Relaxed structures: Fm-3m VH2(111) on Fm-3m K2Te(111)

4 cells of VH2(111) on 1 of K2Te(111), with [1-10] along [10-1]; the film is strained by −2.8% and −2.8% in the plane and +1.5% along its normal. The learned potential PET-MAD placed the film on the substrate, for up to three pairs of terminations. DFT then relaxed up to 6 Å on each side of the interface, with the rest of the substrate held and the rest of the film rigid, and the same atoms of each slab alone.

The interface (32 H, 8 K, 4 Te and 16 V atoms), relaxed in r2SCAN+rVV10:
60
Lattice="5.7496 0 0 -2.8748 4.9793 0 0 0 40.32" pbc="T T F"
K -0.001 3.322 6.887
Te 0 0.001 7.992
K 2.883 1.669 9.206
K 0 0 11.539
Te 2.875 1.66 12.713
K 0 3.32 13.886
K 2.875 1.66 16.234
Te 0 3.32 17.407
K 0 0 18.581
K -0.074 3.331 20.923
Te 5.666 0.014 21.922
K 2.791 1.674 22.383
H -0.12 3.342 24.531
H 1.395 0.894 24.577
H 4.12 0.894 24.579
H 2.757 3.254 24.576
V 5.632 0.02 25.227
V 2.757 0.006 25.461
V 1.304 2.52 25.457
V 4.207 2.519 25.461
H -0.118 1.639 25.992
H -1.592 4.192 25.993
H 1.356 4.191 25.991
H 2.755 1.682 26.059
H 5.631 0.021 27.111
H 2.757 0.025 27.213
H 1.323 2.508 27.209
H 4.19 2.509 27.213
V -0.118 1.674 27.841
V -1.563 4.175 27.842
V 1.325 4.174 27.841
V 2.756 1.681 27.881
H 4.196 0.85 28.495
H 1.314 0.85 28.496
H -0.12 3.342 28.497
H 2.755 3.346 28.496
H -0.115 1.678 29.67
H 2.76 1.678 29.67
H -1.552 4.168 29.67
H 1.323 4.168 29.67
V 1.322 0.85 30.307
V 4.197 0.85 30.307
V -0.115 3.34 30.307
V 2.76 3.34 30.307
H 2.761 0.018 30.956
H 5.636 0.018 30.956
H 1.324 2.508 30.956
H 4.199 2.508 30.956
H 1.328 0.841 32.12
H 4.203 0.841 32.12
H -0.109 3.331 32.12
H 2.765 3.331 32.12
V 2.768 0.011 32.709
V 5.643 0.011 32.709
V 1.331 2.501 32.709
V 4.205 2.501 32.709
H -0.107 1.67 33.532
H 2.768 1.67 33.532
H -1.544 4.16 33.532
H 1.331 4.16 33.532

The strained slab of Fm-3m VH2(111) alone (32 H and 16 V atoms), relaxed in r2SCAN+rVV10:
48
Lattice="5.7496 0 0 -2.8748 4.9793 0 0 0 22.4" pbc="T T F"
H 1.309 0.856 6.644
H 4.184 0.856 6.644
H -0.129 3.346 6.644
H 2.746 3.346 6.644
V 2.746 0.026 7.517
V 5.621 0.026 7.518
V 1.309 2.516 7.517
V 4.183 2.516 7.518
H -0.128 1.686 8.123
H 2.746 1.686 8.123
H -1.566 4.176 8.123
H 1.309 4.175 8.123
H 2.748 0.026 9.29
H 5.623 0.026 9.29
H 1.311 2.515 9.29
H 4.185 2.515 9.29
V -0.127 1.686 9.962
V 2.748 1.686 9.962
V -1.565 4.176 9.962
V 1.31 4.176 9.962
H 1.309 0.857 10.606
H 4.184 0.857 10.606
H -0.128 3.346 10.606
H 2.747 3.346 10.606
H -0.123 1.684 11.779
H 2.751 1.684 11.779
H -1.561 4.174 11.779
H 1.314 4.174 11.779
V 1.313 0.856 12.416
V 4.188 0.856 12.416
V -0.124 3.346 12.416
V 2.751 3.346 12.416
H 2.753 0.024 13.065
H 5.627 0.024 13.065
H 1.315 2.514 13.065
H 4.19 2.514 13.065
H 1.319 0.847 14.229
H 4.194 0.847 14.229
H -0.118 3.337 14.229
H 2.757 3.337 14.229
V 2.759 0.017 14.818
V 5.634 0.017 14.818
V 1.322 2.506 14.818
V 4.197 2.506 14.818
H -0.115 1.676 15.641
H 2.76 1.676 15.641
H -1.553 4.165 15.641
H 1.322 4.165 15.641
